Relaxed structures from a DFT study of these cases:
- W in place of one Ti atom in the top plane of the Si/Ti-terminated C54-TiSi2(131) surface; axes a < b < c
- W in place of one Ti atom 0.6 Å below the Si/Ti-terminated C54-TiSi2(131) surface; axes a < b < c
- W in place of one Ti atom 2.8 Å below the Si/Ti-terminated C54-TiSi2(131) surface; axes a < b < c
- W in place of one Ti atom 4.6 Å below the Si/Ti-terminated C54-TiSi2(131) surface; axes a < b < c

They can include metastable forms, forms that only their symmetry keeps from distorting, and reference structures, such as a clean host or a free molecule. Many lattices were held, and may come from another functional. Learned potentials proposed many of the starting structures, and made any amorphous part.

A slab (40 Si, 19 Ti and 1 W atoms), relaxed in rev-vdW-DF2 with the first 18 atoms held:
60
Lattice="8.3057 0 0 -4.139 8.8658 0 0 0 23.3" pbc="T T F"
Si -1.577 3.965 5.5
Si 1.216 3.954 5.54
Ti 3.972 3.96 5.52
Ti -2.25 8.393 5.52
Si 0.507 8.398 5.5
Si 3.299 8.387 5.54
Si 0.493 1.588 6.075
Si 3.285 1.577 6.115
Ti 6.042 1.582 6.095
Ti -0.18 6.015 6.095
Si 2.576 6.021 6.075
Si 5.368 6.01 6.115
Ti -0.194 3.316 7.821
Si 2.562 3.321 7.801
Si 5.355 3.31 7.841
Si -0.868 7.743 7.841
Ti 1.889 7.749 7.821
Si 4.646 7.754 7.801
Si 4.608 0.958 8.321
Si -1.613 5.388 8.327
Ti 1.864 0.942 8.361
Si 7.42 0.933 8.381
Si 1.203 5.364 8.389
Ti 3.947 5.374 8.368
Si 1.187 2.666 10.131
Ti 3.951 2.673 10.109
Si 6.705 2.674 10.097
Ti -2.273 7.104 10.104
Si 0.48 7.098 10.096
Si 3.277 7.103 10.134
Si 0.475 0.313 10.657
Si 3.244 0.302 10.671
Ti 6.005 0.298 10.666
Ti -0.215 4.723 10.685
Si 2.547 4.739 10.671
Si 5.337 4.733 10.696
Ti -0.213 2.036 12.434
Si 2.531 2.039 12.391
Si 5.346 2.012 12.449
Si 4.64 6.471 12.399
Si -0.889 6.43 12.457
Ti 1.877 6.465 12.47
Si 0.427 8.517 12.878
Si -1.64 4.08 12.968
Ti 3.924 4.097 12.964
Ti -2.278 8.526 13.005
Si 3.31 8.51 12.973
Si 1.198 4.058 13.056
Ti 3.928 1.359 14.646
Si 6.567 1.396 14.705
Ti -2.298 5.823 14.686
Si 1.2 1.378 14.752
Si 0.38 5.809 14.806
Si 3.296 5.788 14.775
W 1.835 7.826 14.933
Ti -0.281 3.412 15.235
Si 4.488 7.896 15.247
Si 2.529 3.462 15.268
Si 5.243 3.485 15.277
Si -0.836 7.872 15.281

A slab (40 Si, 19 Ti and 1 W atoms), relaxed in rev-vdW-DF2 with the first 18 atoms held:
60
Lattice="8.3057 0 0 -4.139 8.8658 0 0 0 23.3" pbc="T T F"
Si -1.577 3.965 5.5
Si 1.216 3.954 5.54
Ti 3.972 3.96 5.52
Ti -2.25 8.393 5.52
Si 0.507 8.398 5.5
Si 3.299 8.387 5.54
Si 0.493 1.588 6.075
Si 3.285 1.577 6.115
Ti 6.042 1.582 6.095
Ti -0.18 6.015 6.095
Si 2.576 6.021 6.075
Si 5.368 6.01 6.115
Ti -0.194 3.316 7.821
Si 2.562 3.321 7.801
Si 5.355 3.31 7.841
Si -0.868 7.743 7.841
Ti 1.889 7.749 7.821
Si 4.646 7.754 7.801
Si 4.609 0.956 8.327
Si -1.614 5.391 8.32
Ti 1.866 0.941 8.367
Si 7.422 0.929 8.385
Si 1.199 5.364 8.381
Ti 3.949 5.373 8.365
Si 1.183 2.66 10.135
Ti 3.945 2.673 10.103
Si 6.706 2.663 10.092
Ti -2.273 7.11 10.104
Si 0.488 7.102 10.091
Si 3.258 7.098 10.121
Si 0.465 0.307 10.674
Si 3.258 0.298 10.693
Ti 6.013 0.292 10.703
Ti -0.213 4.727 10.672
Si 2.538 4.737 10.658
Si 5.333 4.731 10.671
Si 2.54 2.033 12.385
Si -0.867 6.443 12.429
Ti 1.884 6.451 12.444
Si 4.627 6.475 12.374
Ti -0.211 2.023 12.457
Si 5.324 2.003 12.468
Si -1.646 4.075 12.862
Ti 3.923 4.101 12.942
Si 1.197 4.063 13.041
Ti -2.291 8.52 12.979
Si 0.441 8.494 12.96
Si 3.288 8.496 13.055
W -2.295 5.829 14.53
Si 1.226 1.382 14.738
Ti 3.928 1.382 14.681
Si 6.566 1.432 14.687
Si 0.341 5.843 14.728
Si 3.334 5.804 14.755
Ti -0.302 3.45 15.202
Si 2.513 3.498 15.234
Ti 1.823 7.844 15.216
Si 4.587 7.87 15.238
Si 5.213 3.577 15.29
Si -0.936 7.877 15.286

A slab (40 Si, 19 Ti and 1 W atoms), relaxed in rev-vdW-DF2 with the first 18 atoms held:
60
Lattice="8.3057 0 0 -4.139 8.8658 0 0 0 23.3" pbc="T T F"
Si -1.577 3.965 5.5
Si 1.216 3.954 5.54
Ti 3.972 3.96 5.52
Ti -2.25 8.393 5.52
Si 0.507 8.398 5.5
Si 3.299 8.387 5.54
Si 0.493 1.588 6.075
Si 3.285 1.577 6.115
Ti 6.042 1.582 6.095
Ti -0.18 6.015 6.095
Si 2.576 6.021 6.075
Si 5.368 6.01 6.115
Ti -0.194 3.316 7.821
Si 2.562 3.321 7.801
Si 5.355 3.31 7.841
Si -0.868 7.743 7.841
Ti 1.889 7.749 7.821
Si 4.646 7.754 7.801
Si 4.608 0.962 8.318
Si -1.617 5.387 8.319
Ti 1.866 0.938 8.373
Si 7.424 0.933 8.379
Si 1.204 5.358 8.381
Ti 3.945 5.374 8.37
Si 1.18 2.659 10.133
Ti 3.951 2.673 10.106
Si 6.71 2.661 10.09
Ti -2.268 7.101 10.105
Si 0.486 7.098 10.085
Si 3.276 7.102 10.125
Si 2.544 4.742 10.624
Si 0.466 0.299 10.672
Si 3.263 0.299 10.686
Ti 6.01 0.287 10.68
Ti -0.209 4.727 10.674
Si 5.34 4.725 10.677
Ti -0.209 2.027 12.436
Si 2.551 2.042 12.378
Si 5.347 2 12.443
Si -0.889 6.429 12.441
W 1.874 6.46 12.412
Si 4.634 6.47 12.371
Si -1.627 4.065 12.939
Si 0.42 8.506 12.918
Ti 3.933 4.1 12.962
Ti -2.288 8.524 12.962
Si 1.22 4.058 13.078
Si 3.317 8.486 13.074
Ti -2.298 5.82 14.625
Si 1.233 1.389 14.717
Ti 3.944 1.375 14.658
Si 6.578 1.425 14.69
Si 3.283 5.837 14.713
Si 0.371 5.862 14.673
Ti -0.256 3.432 15.22
Si 2.524 3.479 15.238
Ti 1.811 7.869 15.205
Si 5.265 3.508 15.262
Si -0.943 7.911 15.253
Si 4.59 7.908 15.256

A slab (40 Si, 19 Ti and 1 W atoms), relaxed in rev-vdW-DF2 with the first 18 atoms held:
60
Lattice="8.3057 0 0 -4.139 8.8658 0 0 0 23.3" pbc="T T F"
Si -1.577 3.965 5.5
Si 1.216 3.954 5.54
Ti 3.972 3.96 5.52
Ti -2.25 8.393 5.52
Si 0.507 8.398 5.5
Si 3.299 8.387 5.54
Si 0.493 1.588 6.075
Si 3.285 1.577 6.115
Ti 6.042 1.582 6.095
Ti -0.18 6.015 6.095
Si 2.576 6.021 6.075
Si 5.368 6.01 6.115
Ti -0.194 3.316 7.821
Si 2.562 3.321 7.801
Si 5.355 3.31 7.841
Si -0.868 7.743 7.841
Ti 1.889 7.749 7.821
Si 4.646 7.754 7.801
Si 4.62 0.948 8.335
Si -1.62 5.39 8.313
Ti 1.87 0.94 8.371
Si 7.428 0.925 8.363
Si 1.204 5.363 8.372
Ti 3.946 5.375 8.362
Si 1.183 2.663 10.129
Ti 3.954 2.67 10.102
Si 6.707 2.667 10.059
Ti -2.271 7.111 10.101
Si 0.459 7.104 10.071
Si 3.301 7.089 10.15
Si 0.465 0.309 10.658
Si 3.257 0.3 10.689
W 6.011 0.287 10.675
Ti -0.207 4.72 10.681
Si 2.544 4.738 10.667
Si 5.343 4.728 10.685
Si 2.558 2.036 12.39
Si -0.876 6.435 12.439
Ti 1.883 6.452 12.447
Si 4.627 6.468 12.379
Ti -0.196 2.007 12.451
Si 5.362 1.982 12.488
Si -1.622 4.057 12.927
Ti 3.94 4.089 12.947
Ti -2.295 8.53 12.945
Si 0.44 8.49 12.931
Si 1.217 4.051 13.048
Si 3.29 8.487 13.03
Ti 3.961 1.361 14.647
Ti -2.277 5.804 14.635
Si 1.258 1.369 14.746
Si 6.6 1.406 14.679
Si 0.356 5.842 14.66
Si 3.339 5.808 14.732
Ti -0.254 3.419 15.219
Si 2.544 3.47 15.233
Ti 1.815 7.847 15.197
Si 5.253 3.498 15.261
Si -3.679 7.9 15.259
Si -0.998 7.939 15.276
